Relaxed crystal structures

CoScO3 (R3c), relaxed in r2SCAN:
{"group": "R3c", "cell": {"a": 5.077, "c": 13.128}, "sites": [["Co", "6a", 0, 0, 0], ["Sc", "6a", 0, 0, 0.2884], ["O", "18b", 0.0586, 0.3507, 0.0738]]}
